Relaxed crystal structures

Pt2AuIn4 (R-3m), relaxed in r2SCAN:
{"group": "R-3m", "cell": {"a": 4.303, "c": 28.452}, "sites": [["Pt", "6c", 0, 0, 0.0976], ["Au", "3a", 0, 0, 0], ["In", "6c", 0, 0, 0.1974], ["In", "6c", 0, 0, 0.3861]]}

Ir2In5 (C2/c), relaxed in r2SCAN:
{"group": "C2/c", "cell": {"a": 14.309, "b": 5.277, "c": 7.86, "beta": 102.8}, "sites": [["Ir", "8f", 0.1086, 0.1629, 0.0747], ["In", "4e", 0, 0.8536, 0.25], ["In", "8f", 0.0822, 0.3455, 0.4267], ["In", "8f", 0.2255, 0.0823, 0.8383]]}

Ir2In5 (P63/mmc), relaxed in r2SCAN:
{"group": "P6_3/mmc", "cell": {"a": 8.737, "c": 8.521}, "sites": [["Ir", "2d", "1/3", "2/3", 0.75], ["Ir", "6h", 0.1328, 0.2656, 0.25], ["In", "2a", 0, 0, 0], ["In", "6h", 0.468, 0.936, 0.25], ["In", "12k", 0.1938, 0.3876, 0.9405]]}

Dy3Co2In2 (Cmmm), relaxed in r2SCAN:
{"group": "Cmmm", "cell": {"a": 3.759, "b": 21.637, "c": 3.857}, "sites": [["Dy", "2a", 0, 0, 0], ["Dy", "4i", 0, 0.1758, 0], ["Co", "4j", 0, 0.2769, 0.5], ["In", "4j", 0, 0.4112, 0.5]]}
